Relaxed structures from a DFT study of an adatom of Au on free-standing monolayer 1T-ZrS2

They can include metastable forms and reference structures, such as a clean host or a free molecule. Learned potentials proposed many of the starting structures, and made any amorphous part.

A slab (AuS72Zr36, net moment 1 μB), relaxed in r2SCAN+rVV10:
109
Lattice="22.0701 0 0 -11.035 19.1132 0 0 0 19" pbc="T T F"
S 11.017 16.847 7.614
S -3.675 10.607 7.739
S -0.006 10.62 7.734
S 3.679 10.616 7.73
S 7.362 10.599 7.722
S 11.036 10.58 7.731
S 14.714 10.588 7.722
S -5.513 13.803 7.713
S -1.838 13.823 7.725
S 1.838 13.828 7.728
S 5.522 13.815 7.731
S 9.197 13.761 7.716
S 12.874 13.762 7.703
S -3.678 17.02 7.747
S 5.479 1.084 7.837
S 9.185 1.067 7.803
S 12.889 1.067 7.822
S 7.327 4.223 7.831
S 11.037 4.223 7.806
S 14.743 4.224 7.85
S -1.835 7.407 7.816
S 1.826 7.412 7.801
S 5.522 7.413 7.779
S 9.193 7.397 7.775
S 12.883 7.393 7.779
S 16.558 7.404 7.803
S -7.359 17.019 7.759
S 0.003 17.015 7.765
S 3.686 17.027 7.775
S 7.375 17.041 7.817
S 16.583 1.083 7.876
S 1.791 1.164 7.938
S 3.63 4.236 7.908
S 20.254 1.176 8.012
S -0.036 4.176 8.047
S 18.487 4.2 7.998
Zr 11.069 18.856 8.935
Zr 14.738 12.694 9.142
Zr 7.349 0.001 9.236
Zr 11.03 0 9.237
Zr 7.361 6.366 9.242
Zr 11.034 6.358 9.232
Zr -5.505 9.542 9.193
Zr 9.198 9.531 9.188
Zr 12.877 9.531 9.184
Zr -1.844 9.573 9.203
Zr 1.836 9.578 9.181
Zr 5.515 9.551 9.179
Zr -3.671 12.745 9.157
Zr 3.668 12.748 9.153
Zr 7.33 12.691 9.171
Zr 11.049 12.683 9.177
Zr -0.001 12.751 9.162
Zr 9.161 15.782 9.167
Zr 12.932 15.822 9.165
Zr -5.503 15.922 9.152
Zr -1.837 15.931 9.189
Zr 1.836 15.934 9.196
Zr 5.501 15.924 9.187
Zr 14.706 0.006 9.285
Zr 18.364 0.014 9.309
Zr 5.527 3.188 9.323
Zr 9.195 3.181 9.254
Zr 12.873 3.179 9.275
Zr 16.55 3.217 9.339
Zr -3.679 6.372 9.284
Zr -0.004 6.42 9.289
Zr 3.695 6.408 9.26
Zr 14.71 6.373 9.257
Zr -7.36 19.101 9.282
Zr 1.881 3.285 9.474
Zr -1.802 3.226 9.662
S 7.353 8.511 10.642
S 11.036 8.5 10.648
S -5.515 11.695 10.608
S -1.84 11.709 10.617
S 1.84 11.705 10.611
S 5.506 11.686 10.613
S 9.194 11.666 10.613
S 12.889 11.669 10.61
S -7.35 14.837 10.612
S 7.356 14.823 10.63
S 11.045 14.815 10.594
S -3.686 14.86 10.608
S -0.003 14.863 10.627
S 3.679 14.853 10.623
S -9.267 17.973 10.589
S 7.366 2.101 10.719
S 11.025 2.109 10.696
S 14.69 2.112 10.743
S 5.53 5.338 10.715
S 9.197 5.31 10.684
S 12.866 5.315 10.694
S 16.533 5.344 10.745
S 14.714 8.516 10.652
S -3.684 8.558 10.674
S 0.007 8.568 10.671
S 3.685 8.554 10.657
S 9.183 17.878 10.727
S -5.528 18.007 10.667
S -1.849 18.033 10.661
S 1.825 18.028 10.679
S 5.508 18.006 10.705
S 3.702 2.074 10.78
S -1.861 5.493 10.831
S 1.879 5.461 10.78
S 18.309 2.083 10.861
Au 21.278 0.743 11.386
S 0.115 2.813 11.369

A slab (AuS72Zr36, net moment 1 μB), relaxed in r2SCAN+rVV10:
109
Lattice="22.0701 0 0 -11.035 19.1132 0 0 0 19" pbc="T T F"
S 1.954 1.146 7.614
S 5.556 1.081 7.698
S 9.226 1.076 7.715
S 3.72 4.267 7.706
S 7.395 4.266 7.721
S 1.836 7.424 7.719
S 5.543 7.44 7.71
S -0.018 10.61 7.716
S 3.686 10.622 7.719
S -5.541 13.793 7.746
S -1.852 13.796 7.718
S 1.84 13.812 7.726
S -3.673 16.987 7.709
S 0.015 16.994 7.734
S 12.907 1.072 7.798
S -0.032 4.204 7.811
S 14.753 4.235 7.845
S 11.079 4.261 7.773
S -1.864 7.408 7.767
S 12.901 7.446 7.803
S 16.559 7.419 7.816
S 9.232 7.456 7.767
S -3.696 10.606 7.758
S 7.384 10.629 7.773
S 14.707 10.629 7.801
S 11.047 10.66 7.829
S 5.537 13.829 7.797
S 12.841 13.832 7.84
S -7.38 16.977 7.762
S 3.707 17.001 7.811
S 18.396 4.21 7.873
S 9.188 13.856 7.909
S 10.93 16.983 7.945
S 16.646 1.005 7.993
S 20.152 0.986 8.012
S 7.409 17.056 8.044
Zr 0.243 0.101 8.943
Zr 7.415 0.003 9.136
Zr 1.834 9.565 9.139
Zr 3.803 0.004 9.164
Zr 5.581 3.205 9.166
Zr 9.224 3.197 9.176
Zr 1.952 3.291 9.16
Zr 0.001 6.388 9.177
Zr 3.714 6.423 9.158
Zr 7.384 6.384 9.178
Zr 11.051 6.38 9.226
Zr -5.515 9.563 9.232
Zr -1.84 9.558 9.185
Zr 5.526 9.565 9.168
Zr 9.207 9.557 9.236
Zr -7.357 12.75 9.236
Zr -3.675 12.74 9.184
Zr -0.003 12.741 9.152
Zr 3.663 12.736 9.172
Zr -5.5 15.919 9.153
Zr -1.832 15.921 9.151
Zr 1.828 15.925 9.198
Zr 0.024 19.11 9.188
Zr 14.717 0.001 9.28
Zr 12.876 3.189 9.252
Zr 16.53 3.174 9.333
Zr 20.211 3.204 9.309
Zr -3.682 6.377 9.278
Zr 14.723 6.377 9.271
Zr 12.883 9.561 9.252
Zr 7.337 12.711 9.259
Zr 11.043 12.735 9.324
Zr -9.182 15.939 9.289
Zr 5.478 15.908 9.285
Zr 9.136 15.844 9.477
Zr 7.345 19.062 9.655
S 3.734 2.146 10.587
S 7.378 2.119 10.602
S 11.02 2.115 10.646
S 1.883 5.336 10.621
S 5.533 5.32 10.601
S 9.195 5.307 10.639
S 0.018 8.503 10.611
S 3.672 8.503 10.6
S 7.343 8.49 10.632
S 5.472 11.645 10.65
S -1.832 11.686 10.618
S 1.824 11.667 10.6
S -3.67 14.877 10.605
S -0.02 14.852 10.61
S -1.846 18.043 10.603
S -5.482 18.063 10.61
S -9.157 18.155 10.595
S 14.678 2.125 10.739
S 0.151 2.228 10.729
S -1.798 5.345 10.699
S 12.868 5.315 10.688
S 16.556 5.338 10.738
S -3.659 8.521 10.672
S 11.038 8.494 10.679
S 14.726 8.512 10.692
S -5.499 11.698 10.658
S 9.181 11.655 10.713
S 12.904 11.684 10.719
S 3.623 14.824 10.665
S -7.316 14.898 10.669
S 1.786 18.026 10.669
S 7.248 14.757 10.779
S 11.095 14.87 10.784
S 5.352 17.981 10.826
S 18.389 2.216 10.858
Au 21.021 0.333 11.386
S 8.66 17.616 11.367

A slab (AuS72Zr36, charge +1), relaxed in HSE06:
109
Lattice="22.0655 0 0 -11.0328 19.1093 0 0 0 19" pbc="T T F"
S 11.014 16.846 7.594
S -3.674 10.605 7.703
S -0.005 10.617 7.702
S 3.68 10.612 7.695
S 7.363 10.593 7.7
S 11.034 10.577 7.705
S 14.71 10.584 7.695
S -5.513 13.803 7.675
S -1.837 13.823 7.687
S 1.839 13.827 7.687
S 5.525 13.813 7.695
S 9.197 13.756 7.681
S 12.869 13.758 7.67
S -7.359 17.019 7.725
S -3.676 17.021 7.718
S 0.003 17.015 7.729
S 3.686 17.029 7.743
S 5.477 1.089 7.812
S 9.182 1.072 7.774
S 12.887 1.071 7.792
S 16.578 1.091 7.842
S 7.324 4.223 7.81
S 11.035 4.225 7.787
S 14.739 4.225 7.823
S -1.831 7.406 7.785
S 1.826 7.409 7.775
S 5.52 7.41 7.756
S 9.191 7.395 7.754
S 12.878 7.393 7.754
S 16.553 7.404 7.773
S 7.382 17.038 7.782
S 1.784 1.171 7.918
S 3.63 4.235 7.9
S 20.26 1.191 7.994
S -0.039 4.17 8.026
S 18.485 4.202 7.982
Zr 11.061 18.851 8.908
Zr 5.51 9.548 9.141
Zr 12.876 9.528 9.15
Zr 1.835 9.581 9.138
Zr -7.326 12.69 9.095
Zr -3.668 12.745 9.109
Zr -0.001 12.749 9.112
Zr 3.667 12.748 9.102
Zr 7.325 12.682 9.128
Zr 11.05 12.675 9.142
Zr -9.131 15.816 9.119
Zr 9.159 15.767 9.122
Zr -5.498 15.922 9.106
Zr -1.834 15.929 9.145
Zr 1.834 15.931 9.147
Zr 5.497 15.925 9.138
Zr 7.351 0.002 9.197
Zr 11.028 0.002 9.197
Zr 14.701 0.008 9.244
Zr 9.197 3.183 9.222
Zr 12.87 3.181 9.241
Zr -3.678 6.377 9.243
Zr 3.692 6.41 9.23
Zr 7.362 6.367 9.216
Zr 11.033 6.356 9.202
Zr 14.706 6.375 9.225
Zr -5.5 9.542 9.152
Zr 9.197 9.528 9.157
Zr -1.844 9.575 9.161
Zr -7.356 19.101 9.243
Zr 18.358 0.021 9.252
Zr 5.531 3.189 9.297
Zr 16.544 3.223 9.303
Zr -0.003 6.426 9.253
Zr 1.878 3.285 9.444
Zr -1.8 3.234 9.639
S 11.043 14.818 10.543
S -9.267 17.968 10.537
S 9.197 5.31 10.646
S 7.35 8.514 10.601
S 11.036 8.501 10.602
S 14.713 8.519 10.608
S -3.681 8.562 10.62
S 0.008 8.572 10.623
S 3.681 8.559 10.607
S -5.513 11.698 10.556
S -1.837 11.712 10.562
S 1.84 11.708 10.554
S 5.505 11.688 10.563
S 9.191 11.667 10.566
S 12.89 11.67 10.563
S -7.345 14.834 10.551
S 7.353 14.822 10.566
S -3.685 14.859 10.555
S -0.001 14.862 10.567
S 3.681 14.854 10.566
S -5.525 18.004 10.616
S -1.848 18.03 10.61
S 1.827 18.025 10.627
S 5.512 18.006 10.647
S 3.702 2.073 10.74
S 7.367 2.099 10.673
S 11.024 2.109 10.653
S 14.688 2.112 10.692
S 5.527 5.339 10.675
S 12.864 5.316 10.653
S 16.532 5.347 10.698
S 1.877 5.462 10.74
S 9.193 17.887 10.661
S 18.303 2.078 10.813
S -1.864 5.501 10.788
S 0.102 2.813 11.321
Au 21.269 0.734 11.406

A slab (AuS72Zr36, charge +1), relaxed in HSE06:
109
Lattice="22.0655 0 0 -11.0328 19.1093 0 0 0 19" pbc="T T F"
S 5.499 1.055 7.643
S 9.194 1.053 7.617
S 12.888 1.054 7.645
S 3.68 4.247 7.623
S 7.348 4.24 7.61
S 11.038 4.24 7.61
S 14.707 4.246 7.624
S 1.825 7.421 7.638
S 5.508 7.429 7.608
S 9.193 7.432 7.599
S 12.878 7.428 7.607
S 16.562 7.42 7.637
S -3.671 10.614 7.622
S -0.006 10.615 7.624
S 3.671 10.622 7.614
S 7.353 10.626 7.609
S 11.033 10.626 7.608
S 14.716 10.621 7.61
S -5.517 13.81 7.624
S -1.838 13.803 7.621
S 1.839 13.81 7.629
S 5.519 13.82 7.645
S 9.193 13.8 7.625
S 12.867 13.82 7.641
S -3.684 16.983 7.628
S 0.006 16.983 7.631
S 1.792 1.033 7.714
S 16.592 1.033 7.715
S -0.047 4.22 7.711
S 18.434 4.22 7.711
S -1.839 7.412 7.662
S -7.373 16.996 7.667
S 3.694 16.996 7.672
S 7.352 17.038 7.716
S 11.033 17.04 7.715
S 20.226 1.061 7.855
Zr 1.902 3.222 9.031
Zr 9.194 3.188 9.035
Zr 16.486 3.221 9.033
Zr 7.36 6.373 9.036
Zr 11.027 6.373 9.036
Zr 9.194 9.549 9.036
Zr -5.515 9.565 9.045
Zr 1.836 9.565 9.048
Zr 5.519 9.553 9.032
Zr 12.868 9.553 9.029
Zr -7.345 12.736 9.047
Zr 9.193 15.851 9.035
Zr 3.701 0.001 9.107
Zr 14.685 0.001 9.111
Zr 5.545 3.182 9.075
Zr 12.843 3.182 9.076
Zr -3.691 6.391 9.102
Zr 0.012 6.391 9.102
Zr 3.689 6.396 9.073
Zr 14.698 6.395 9.071
Zr -1.839 9.559 9.063
Zr -3.674 12.742 9.053
Zr -0.004 12.742 9.057
Zr 3.667 12.737 9.052
Zr 7.338 12.716 9.076
Zr 11.049 12.716 9.075
Zr -9.183 15.903 9.107
Zr -5.513 15.922 9.068
Zr -1.839 15.92 9.059
Zr 1.834 15.922 9.073
Zr 5.504 15.903 9.112
Zr -3.67 19.102 9.053
Zr -0.008 19.102 9.055
Zr -1.839 3.232 9.215
Zr -10.993 19.086 9.219
Zr 7.314 19.086 9.217
S 3.697 2.145 10.505
S 7.368 2.123 10.488
S 11.018 2.124 10.489
S 14.689 2.146 10.508
S 1.866 5.317 10.503
S 5.529 5.317 10.483
S 9.194 5.31 10.468
S 12.858 5.318 10.483
S 16.521 5.318 10.503
S -3.685 8.512 10.506
S 0.006 8.511 10.507
S 3.683 8.506 10.484
S 7.355 8.493 10.467
S 11.033 8.493 10.466
S 14.704 8.507 10.482
S -5.516 11.678 10.484
S -1.84 11.682 10.491
S 1.837 11.677 10.488
S 5.508 11.665 10.487
S 9.194 11.662 10.484
S 12.88 11.665 10.484
S -7.344 14.847 10.511
S 3.664 14.846 10.516
S 7.363 14.833 10.509
S 11.025 14.834 10.506
S -3.674 14.859 10.493
S -0.006 14.859 10.496
S -5.499 18.044 10.513
S -1.84 18.046 10.491
S 1.819 18.044 10.517
S -1.839 5.35 10.582
S -9.16 18.028 10.587
S 5.482 18.028 10.59
S 0.149 2.213 10.668
S 18.238 2.21 10.669
S 9.191 17.874 10.671
Au 20.232 1.061 11.401

A slab (AuS72Zr36, net moment 1 μB), relaxed in HSE06:
109
Lattice="22.0655 0 0 -11.0328 19.1093 0 0 0 19" pbc="T T F"
S 11.017 16.854 7.59
S 9.189 7.395 7.743
S 12.878 7.393 7.742
S -3.673 10.609 7.701
S -0.003 10.619 7.7
S 3.68 10.614 7.697
S 7.36 10.596 7.688
S 11.033 10.58 7.696
S 14.711 10.59 7.684
S -5.512 13.806 7.679
S -1.836 13.824 7.69
S 1.84 13.827 7.691
S 5.523 13.813 7.695
S 9.197 13.759 7.682
S 12.87 13.763 7.671
S -7.357 17.019 7.734
S -3.678 17.02 7.718
S 0.003 17.014 7.73
S 3.688 17.025 7.738
S 5.476 1.086 7.814
S 9.181 1.069 7.773
S 12.887 1.069 7.786
S 16.583 1.086 7.839
S 7.323 4.223 7.805
S 11.033 4.223 7.773
S 14.74 4.225 7.812
S -1.831 7.408 7.781
S 1.829 7.411 7.773
S 5.519 7.409 7.752
S 16.555 7.405 7.764
S 7.38 17.039 7.787
S 1.787 1.164 7.93
S 3.624 4.231 7.892
S 20.259 1.178 7.995
S -0.029 4.177 8.023
S 18.485 4.204 7.96
Zr 11.064 18.847 8.927
Zr -5.503 9.544 9.146
Zr 5.514 9.549 9.14
Zr 9.195 9.531 9.148
Zr 12.875 9.531 9.14
Zr 1.838 9.578 9.142
Zr -7.329 12.694 9.099
Zr -3.67 12.745 9.114
Zr 3.67 12.748 9.11
Zr 7.328 12.688 9.129
Zr 11.048 12.679 9.137
Zr 0 12.751 9.119
Zr 9.162 15.773 9.13
Zr 12.931 15.818 9.128
Zr -5.501 15.922 9.117
Zr -1.835 15.931 9.149
Zr 5.505 15.923 9.145
Zr 7.347 0.004 9.204
Zr 11.028 0.002 9.195
Zr 14.705 0.008 9.239
Zr 9.193 3.181 9.217
Zr 12.871 3.18 9.231
Zr -3.677 6.375 9.24
Zr 3.693 6.405 9.23
Zr 7.359 6.365 9.207
Zr 11.032 6.358 9.19
Zr 14.707 6.374 9.211
Zr -1.842 9.574 9.158
Zr 1.839 15.933 9.152
Zr 18.361 0.018 9.268
Zr 5.524 3.189 9.294
Zr 16.547 3.219 9.295
Zr -0.002 6.422 9.252
Zr -7.359 19.1 9.251
Zr 1.876 3.282 9.461
Zr -1.804 3.236 9.62
S 11.026 2.111 10.648
S 9.198 5.311 10.639
S 12.865 5.317 10.642
S 7.352 8.513 10.597
S 11.036 8.5 10.598
S 14.712 8.516 10.599
S -3.684 8.56 10.621
S 0.006 8.571 10.623
S 3.684 8.557 10.614
S -5.512 11.694 10.557
S -1.838 11.709 10.566
S 1.841 11.707 10.561
S 5.505 11.686 10.565
S 9.192 11.664 10.565
S 12.889 11.666 10.561
S -7.347 14.832 10.568
S 7.355 14.819 10.585
S 11.043 14.808 10.55
S -3.683 14.857 10.561
S 0 14.862 10.577
S 3.68 14.852 10.572
S -9.261 17.963 10.556
S -5.524 18.002 10.627
S -1.844 18.03 10.616
S 1.828 18.027 10.628
S 3.706 2.073 10.75
S 7.368 2.103 10.679
S 14.688 2.114 10.691
S 5.53 5.34 10.677
S 16.53 5.347 10.692
S 1.875 5.466 10.745
S 9.184 17.879 10.679
S 5.508 18.005 10.655
S 18.305 2.086 10.811
S -1.864 5.5 10.784
S 0.092 2.813 11.33
Au 21.266 0.731 11.41

A slab (AuS72Zr36, net moment 1 μB), relaxed in HSE06:
109
Lattice="22.0655 0 0 -11.0328 19.1093 0 0 0 19" pbc="T T F"
S 7.349 4.239 7.646
S 11.041 4.239 7.646
S 5.507 7.43 7.646
S 9.195 7.432 7.63
S 12.883 7.43 7.646
S 7.353 10.627 7.646
S 11.037 10.627 7.647
S 5.497 1.051 7.682
S 9.195 1.052 7.657
S 12.893 1.051 7.681
S 3.667 4.24 7.672
S 14.724 4.24 7.672
S -1.838 7.413 7.716
S 1.82 7.42 7.681
S 16.57 7.42 7.681
S -3.671 10.614 7.673
S -0.005 10.614 7.673
S 3.67 10.622 7.657
S 14.72 10.622 7.658
S -5.516 13.808 7.674
S -1.838 13.802 7.668
S 1.84 13.808 7.673
S 5.518 13.825 7.681
S 9.195 13.815 7.673
S 12.872 13.825 7.682
S -7.371 16.996 7.718
S -3.682 16.983 7.674
S 0.006 16.983 7.673
S 3.695 16.996 7.716
S 1.794 1.034 7.769
S 16.596 1.035 7.768
S -0.045 4.221 7.768
S 18.435 4.221 7.768
S 7.356 17.039 7.768
S 11.035 17.04 7.769
S 20.228 1.062 7.893
Zr 7.36 0.002 9.1
Zr 11.031 0.002 9.1
Zr 1.878 3.208 9.112
Zr 5.53 3.185 9.111
Zr 9.195 3.189 9.072
Zr 12.86 3.185 9.11
Zr 16.513 3.207 9.111
Zr 3.685 6.381 9.11
Zr 7.357 6.371 9.067
Zr 11.033 6.371 9.067
Zr 14.705 6.381 9.11
Zr -5.518 9.557 9.1
Zr -1.838 9.557 9.113
Zr 1.843 9.557 9.099
Zr 5.521 9.553 9.072
Zr 9.195 9.554 9.068
Zr 12.869 9.553 9.073
Zr -7.353 12.736 9.101
Zr -3.676 12.74 9.103
Zr 0.001 12.74 9.103
Zr 3.678 12.737 9.099
Zr 7.349 12.729 9.111
Zr 11.041 12.728 9.112
Zr -5.513 15.924 9.115
Zr -1.838 15.924 9.103
Zr 1.838 15.924 9.114
Zr 9.195 15.88 9.112
Zr 3.697 0.002 9.161
Zr 14.695 0.002 9.16
Zr -3.686 6.384 9.16
Zr 0.011 6.385 9.159
Zr -9.185 15.909 9.161
Zr 5.51 15.91 9.16
Zr -1.837 3.229 9.274
Zr -10.993 19.088 9.276
Zr 7.32 19.088 9.274
S 7.371 2.126 10.529
S 11.02 2.126 10.528
S 5.532 5.317 10.529
S 9.195 5.312 10.502
S 12.858 5.317 10.529
S 3.688 8.505 10.528
S 7.359 8.492 10.502
S 11.031 8.492 10.502
S 14.702 8.504 10.528
S -5.516 11.678 10.536
S -1.838 11.684 10.541
S 1.84 11.678 10.535
S 5.512 11.665 10.529
S 9.195 11.661 10.53
S 12.878 11.665 10.529
S -3.671 14.86 10.541
S -0.004 14.86 10.541
S -1.838 18.049 10.536
S 3.709 2.138 10.561
S 14.682 2.138 10.56
S 1.866 5.328 10.561
S 16.523 5.328 10.561
S -3.682 8.516 10.56
S 0.007 8.516 10.559
S -7.338 14.847 10.561
S 3.662 14.847 10.56
S 7.353 14.831 10.561
S 11.037 14.83 10.562
S -5.493 18.042 10.561
S 1.818 18.042 10.56
S -1.838 5.351 10.652
S -9.157 18.027 10.654
S 5.48 18.027 10.652
S 0.175 2.226 10.757
S 18.215 2.224 10.756
S 9.193 17.848 10.757
Au 20.23 1.062 11.37

A slab (AuS72Zr36, charge -1), relaxed in r2SCAN+rVV10:
109
Lattice="22.0701 0 0 -11.035 19.1132 0 0 0 19" pbc="T T F"
S 9.196 1.049 7.739
S 7.349 4.236 7.719
S 11.042 4.236 7.719
S 5.503 7.433 7.719
S 9.195 7.433 7.691
S 12.887 7.432 7.716
S 3.667 10.626 7.739
S 7.35 10.631 7.719
S 11.04 10.631 7.716
S 14.725 10.626 7.735
S 5.496 1.047 7.759
S 12.895 1.046 7.761
S 3.656 4.235 7.759
S 14.736 4.233 7.759
S -1.839 7.416 7.804
S 1.815 7.423 7.759
S 16.577 7.422 7.757
S -3.673 10.617 7.756
S -0.004 10.617 7.758
S -5.516 13.81 7.756
S -1.838 13.805 7.753
S 1.838 13.81 7.76
S 5.514 13.831 7.76
S 9.194 13.831 7.759
S 12.877 13.831 7.756
S -7.371 16.999 7.803
S -3.682 16.987 7.758
S 0.004 16.987 7.76
S 3.693 16.998 7.807
S 1.797 1.038 7.86
S 16.593 1.038 7.861
S -0.042 4.224 7.86
S 18.433 4.224 7.86
S 7.356 17.037 7.861
S 11.035 17.039 7.859
S 20.231 1.063 7.963
Zr 7.354 6.37 9.139
Zr 11.037 6.37 9.138
Zr 9.196 9.559 9.138
Zr 7.356 0.009 9.195
Zr 11.035 0.009 9.197
Zr 1.852 3.193 9.239
Zr 5.517 3.189 9.192
Zr 9.196 3.19 9.155
Zr 12.874 3.189 9.193
Zr 16.54 3.193 9.24
Zr 3.681 6.37 9.192
Zr 14.711 6.37 9.19
Zr -1.839 9.559 9.205
Zr 1.846 9.553 9.195
Zr 5.521 9.555 9.155
Zr 12.87 9.555 9.151
Zr 16.545 9.553 9.192
Zr -3.681 12.741 9.194
Zr 0.002 12.741 9.197
Zr 3.685 12.738 9.197
Zr 7.359 12.741 9.192
Zr 11.032 12.742 9.189
Zr 14.706 12.739 9.192
Zr -5.516 15.927 9.204
Zr -1.839 15.93 9.196
Zr 1.837 15.927 9.208
Zr 9.196 15.914 9.239
Zr 3.693 0.002 9.258
Zr 14.698 0.002 9.261
Zr -3.687 6.383 9.258
Zr 0.009 6.383 9.259
Zr -9.191 15.915 9.257
Zr 5.511 15.914 9.261
Zr -1.839 3.232 9.369
Zr -10.995 19.091 9.37
Zr 7.317 19.091 9.368
S 7.372 2.131 10.623
S 11.018 2.131 10.624
S 5.536 5.32 10.624
S 9.196 5.317 10.586
S 12.856 5.321 10.623
S 3.692 8.505 10.624
S 7.363 8.492 10.586
S 11.03 8.492 10.584
S 14.699 8.506 10.62
S -5.519 11.68 10.635
S -1.84 11.688 10.642
S 1.84 11.679 10.639
S 5.515 11.663 10.624
S 9.197 11.659 10.622
S 12.877 11.664 10.62
S -3.673 14.862 10.641
S -0.007 14.862 10.644
S -1.84 18.053 10.639
S 3.722 2.129 10.668
S 14.67 2.13 10.669
S 1.866 5.344 10.668
S 16.526 5.345 10.668
S -3.684 8.523 10.66
S 0.005 8.522 10.662
S -7.336 14.848 10.659
S 3.657 14.848 10.664
S 7.341 14.826 10.669
S 11.052 14.826 10.667
S -5.492 18.042 10.661
S 1.813 18.043 10.664
S -1.839 5.355 10.765
S -9.156 18.029 10.765
S 5.48 18.03 10.766
S 0.213 2.247 10.906
S 18.18 2.246 10.906
S 9.197 17.807 10.906
Au 20.231 1.062 11.309

A slab (AuS72Zr36, charge -1, net moment 2 μB), relaxed in r2SCAN+rVV10:
109
Lattice="22.0701 0 0 -11.035 19.1132 0 0 0 19" pbc="T T F"
S 5.496 1.049 7.718
S 12.891 1.05 7.714
S 9.195 1.051 7.691
S 3.662 4.237 7.704
S 7.35 4.24 7.678
S 11.042 4.239 7.674
S 14.729 4.239 7.709
S 1.818 7.42 7.716
S 5.508 7.43 7.678
S 9.197 7.433 7.661
S 12.886 7.431 7.678
S 16.571 7.421 7.717
S -3.675 10.616 7.708
S -0.006 10.615 7.702
S 3.67 10.623 7.69
S 7.354 10.629 7.675
S 11.039 10.63 7.68
S 14.723 10.625 7.689
S -5.519 13.809 7.71
S -1.842 13.803 7.703
S 1.839 13.81 7.706
S 5.518 13.825 7.715
S 9.198 13.821 7.713
S 12.873 13.827 7.721
S -3.685 16.986 7.704
S 0.005 16.986 7.707
S 3.694 16.997 7.744
S 1.801 1.038 7.806
S 16.597 1.038 7.802
S -0.038 4.225 7.804
S 18.433 4.223 7.794
S -1.839 7.414 7.751
S -7.373 16.999 7.756
S 7.36 17.037 7.805
S 11.036 17.036 7.799
S 20.227 1.059 7.926
Zr 7.362 0 9.145
Zr 11.033 0.001 9.144
Zr 9.195 3.189 9.115
Zr 12.863 3.187 9.149
Zr 7.359 6.372 9.107
Zr 11.037 6.373 9.108
Zr -5.518 9.559 9.146
Zr 1.842 9.561 9.142
Zr 5.52 9.554 9.115
Zr 9.198 9.557 9.109
Zr 12.875 9.556 9.117
Zr -7.354 12.739 9.148
Zr -0.001 12.741 9.145
Zr 3.678 12.739 9.142
Zr -1.841 15.927 9.147
Zr 3.703 0 9.213
Zr 14.695 0 9.201
Zr 1.877 3.208 9.174
Zr 5.53 3.187 9.152
Zr 16.518 3.207 9.166
Zr -3.686 6.387 9.206
Zr 0.011 6.392 9.208
Zr 3.686 6.381 9.151
Zr 14.71 6.384 9.152
Zr -1.84 9.56 9.158
Zr -3.677 12.742 9.151
Zr 7.352 12.73 9.153
Zr 11.045 12.731 9.157
Zr -9.185 15.911 9.211
Zr -5.515 15.925 9.161
Zr 1.835 15.925 9.158
Zr 5.508 15.911 9.203
Zr 9.198 15.884 9.172
Zr -1.834 3.24 9.301
Zr -10.984 19.089 9.302
Zr 7.314 19.087 9.309
S 3.719 2.138 10.621
S 7.374 2.129 10.585
S 11.023 2.128 10.579
S 14.681 2.137 10.618
S 1.87 5.338 10.619
S 5.537 5.321 10.579
S 9.198 5.314 10.552
S 12.861 5.318 10.578
S 16.527 5.334 10.617
S -3.681 8.519 10.621
S 0.009 8.52 10.616
S 3.691 8.507 10.584
S 7.362 8.493 10.552
S 11.034 8.493 10.557
S 14.706 8.506 10.584
S -5.515 11.681 10.592
S -1.836 11.688 10.596
S 1.842 11.681 10.587
S 5.515 11.667 10.58
S 9.197 11.662 10.582
S 12.881 11.666 10.586
S 3.664 14.848 10.613
S 7.351 14.831 10.622
S 11.044 14.83 10.623
S -7.336 14.85 10.625
S -3.669 14.863 10.597
S -0.003 14.863 10.598
S -5.491 18.046 10.619
S 1.817 18.047 10.613
S -1.837 18.053 10.589
S -1.835 5.352 10.701
S -9.158 18.034 10.705
S 5.481 18.03 10.699
S 0.189 2.234 10.829
S 18.215 2.228 10.817
S 9.197 17.845 10.821
Au 20.238 1.066 11.339
